Relaxed point defects in LaCrGe3 (P63/mmc)

Each is one defect in a periodic cell, named by the atoms that it adds and removes. Nearby atoms may have rearranged, and its site needn't be the most stable one. Unless it was free, the lattice is the bulk crystal's, which may come from another functional.

One interstitial H atom (Cr2Ge6HLa2, net moment 1.8 μB), relaxed in PBE with the lattice free:
11
Lattice="0 -0.0136 5.838 3.0824 5.4138 -0.0127 -6.1648 0 0" pbc="T T T"
H -1.78 0.009 0.13
Cr -0.092 0.009 0.13
La -3.102 1.765 1.538
Ge -0.031 2.055 1.583
Ge -1.336 4.357 1.58
Ge 1.321 4.293 1.723
Cr -6.152 0.002 3.049
Ge -1.762 1.125 4.363
Ge -4.419 1.061 4.506
Ge -3.113 3.363 4.502
La -0.02 3.653 4.548
